Relaxed surfaces of CsRbMgCd2Te4 (Ima2)

Miller indices refer to the conventional cell with roughly a = 15.3 Å, b = 12.9 Å, c = 6.7 Å. A slab's termination, or an adsorbate's site, needn't be the most stable one. Unless it was free, the lattice is the bulk crystal's, which may come from another functional.

A (100) slab (8 Cd, 4 Cs, 4 Mg, 4 Rb and 16 Te atoms), relaxed in r2SCAN+rVV10:
36
Lattice="6.647 0 0 0 12.8796 0 0 0 31.834" pbc="T T F"
Cs 4.783 1.531 8.6
Rb 5.216 7.974 8.957
Te 1.486 1.652 10.315
Te 4.759 4.767 10.353
Te 1.861 8.082 10.351
Te 5.224 11.213 10.377
Mg 0.073 0.004 12.046
Cd 0.024 3.551 11.987
Cd 3.331 9.976 12.021
Cd 3.275 2.927 12.082
Mg 3.255 6.39 12.06
Cd 0.095 9.423 12.114
Te 5.177 1.655 13.71
Te 4.85 8.041 13.679
Te 1.804 4.77 13.804
Te 1.571 11.298 13.781
Rb 5.131 4.792 15.873
Cs 1.56 8.061 15.935
Cs 4.884 11.259 15.899
Rb 1.807 1.648 15.961
Te 5.127 1.67 18.03
Te 1.854 4.785 18.124
Te 4.894 8.021 18.053
Te 1.527 11.278 18.155
Cd 3.418 9.896 19.72
Mg 6.579 0.05 19.774
Cd 3.347 2.889 19.847
Cd 6.599 3.513 19.752
Mg 3.397 6.436 19.789
Cd 0.007 9.344 19.813
Te 1.435 1.673 21.481
Te 4.809 4.788 21.519
Te 1.901 8.107 21.458
Te 5.185 11.237 21.483
Rb 1.892 11.345 22.877
Cs 1.46 4.909 23.234

A (100) slab (8 Cd, 4 Cs, 4 Mg, 4 Rb and 16 Te atoms), relaxed in r2SCAN+rVV10 with the first 14 atoms held:
36
Lattice="6.647 0 0 0 12.8796 0 0 0 29.6777" pbc="T T F"
Rb 1.817 1.646 13.761
Rb 5.141 4.794 13.761
Cs 1.534 8.054 13.761
Cs 4.858 11.266 13.761
Te 5.171 1.655 15.917
Te 1.848 4.785 15.917
Te 4.847 8.052 15.934
Te 1.523 11.268 15.934
Mg 0.003 0 17.624
Cd 3.344 2.938 17.632
Cd 0.02 3.502 17.632
Mg 3.326 6.44 17.624
Cd 0.02 9.378 17.617
Cd 3.344 9.942 17.617
Te 1.523 1.626 8.508
Te 4.846 4.814 8.508
Te 1.801 8.042 8.548
Te 5.124 11.278 8.548
Cd 3.437 2.896 10.043
Cd 0.114 3.543 10.043
Cd 6.543 9.363 10.057
Cd 3.22 9.957 10.057
Mg 0.003 0.031 10.181
Mg 3.327 6.409 10.181
Te 4.848 8.025 11.923
Te 1.524 11.294 11.923
Te 5.166 1.671 11.951
Te 1.842 4.769 11.951
Te 1.533 1.606 19.432
Te 4.856 4.834 19.432
Te 1.824 8.057 19.426
Te 5.147 11.262 19.426
Rb 5.132 8.064 20.962
Rb 1.809 11.255 20.962
Cs 4.874 1.596 21.272
Cs 1.551 4.843 21.272

A (010) slab (8 Cd, 4 Cs, 4 Mg, 4 Rb and 16 Te atoms), relaxed in r2SCAN+rVV10:
36
Lattice="6.647 0 0 0 15.454 0 0 0 28.6957" pbc="T T F"
Cs 1.582 3.864 9.162
Rb 5.132 11.591 9.389
Te 4.923 1.819 9.65
Te 4.923 5.908 9.65
Te 1.761 9.509 9.568
Te 1.761 13.672 9.568
Cd 0.023 0.002 10.647
Cd 0.023 7.725 10.647
Mg 3.329 0.009 10.895
Mg 3.329 7.718 10.895
Te 1.718 1.677 12.711
Rb 5.042 3.864 12.711
Te 1.718 6.05 12.711
Te 4.955 9.365 12.692
Cs 1.63 11.591 12.745
Te 4.955 13.816 12.692
Cd 0.01 0.02 14.277
Cd 0.01 7.707 14.277
Cd 3.333 0.02 14.419
Cd 3.333 7.707 14.419
Te 5.041 1.677 15.984
Rb 1.719 3.864 15.984
Te 5.041 6.05 15.984
Te 1.631 9.365 16.003
Cs 4.954 11.591 15.95
Te 1.631 13.816 16.003
Mg 0.006 0.009 17.801
Mg 0.006 7.718 17.801
Cd 3.346 0.002 18.049
Cd 3.346 7.725 18.049
Te 1.6 1.819 19.046
Te 1.6 5.908 19.046
Te 5.084 9.509 19.127
Te 5.084 13.672 19.127
Rb 1.809 11.591 19.306
Cs 4.906 3.864 19.534

A (321) slab (12 Cd, 6 Cs, 6 Mg, 6 Rb and 24 Te atoms), relaxed in r2SCAN+rVV10 with the first 18 atoms held:
54
Lattice="10.5935 0 0 -3.6588 18.1445 0 0 0 25.2851" pbc="T T F"
Cd -0.032 7.364 11.632
Mg -0.786 11.72 11.778
Cd -1.529 16.103 11.943
Te 2.816 7.698 12.295
Te 1.904 12.232 12.297
Te 1.075 17.056 12.429
Te 3.874 3.395 12.477
Cs 5.446 10.673 12.569
Cs 4.537 15.204 12.573
Rb 7.345 1.845 12.698
Rb 6.474 6.339 12.737
Te 0.225 0.017 12.835
Te -2.522 13.628 12.833
Te -0.629 4.837 12.989
Te -1.489 9.32 13.037
Cd 2.83 0.935 13.362
Mg 2.086 5.293 13.499
Cd 1.354 9.678 13.654
Cd 8.585 1.928 8.633
Te 0.766 2.359 8.757
Mg 7.869 6.621 8.79
Te -0.054 6.924 8.844
Cd 6.911 10.768 8.941
Te -1.059 11.71 8.996
Cs 2.433 10.025 9.12
Te -1.755 16.276 9.061
Cs 3.361 5.335 9.2
Te 5.836 8.268 9.246
Te 5.114 12.872 9.257
Rb 1.586 14.687 9.429
Te 4.19 17.606 9.443
Te 7.054 4.085 9.451
Rb 4.342 1.019 9.556
Cd 7.676 13.84 9.803
Mg 6.923 18.039 10.03
Cd -0.536 4.359 10.208
Cd 1.873 12.663 15.088
Mg 1.3 17.138 15.244
Cd 4.237 3.243 15.492
Te 6.794 4.296 15.898
Rb -1.993 11.673 15.936
Te 4.861 12.943 15.928
Cs -3.073 16.005 15.905
Te 3.986 17.625 15.885
Rb -1.109 7.069 16.006
Cs -0.354 2.413 16.053
Te 3.11 0.799 16.24
Te 6.14 8.824 16.179
Te 2.354 5.384 16.286
Cd 4.96 6.36 16.3
Te 1.351 10.109 16.444
Te 0.548 14.66 16.515
Mg 4.036 10.407 16.581
Cd 3.316 15.122 16.658
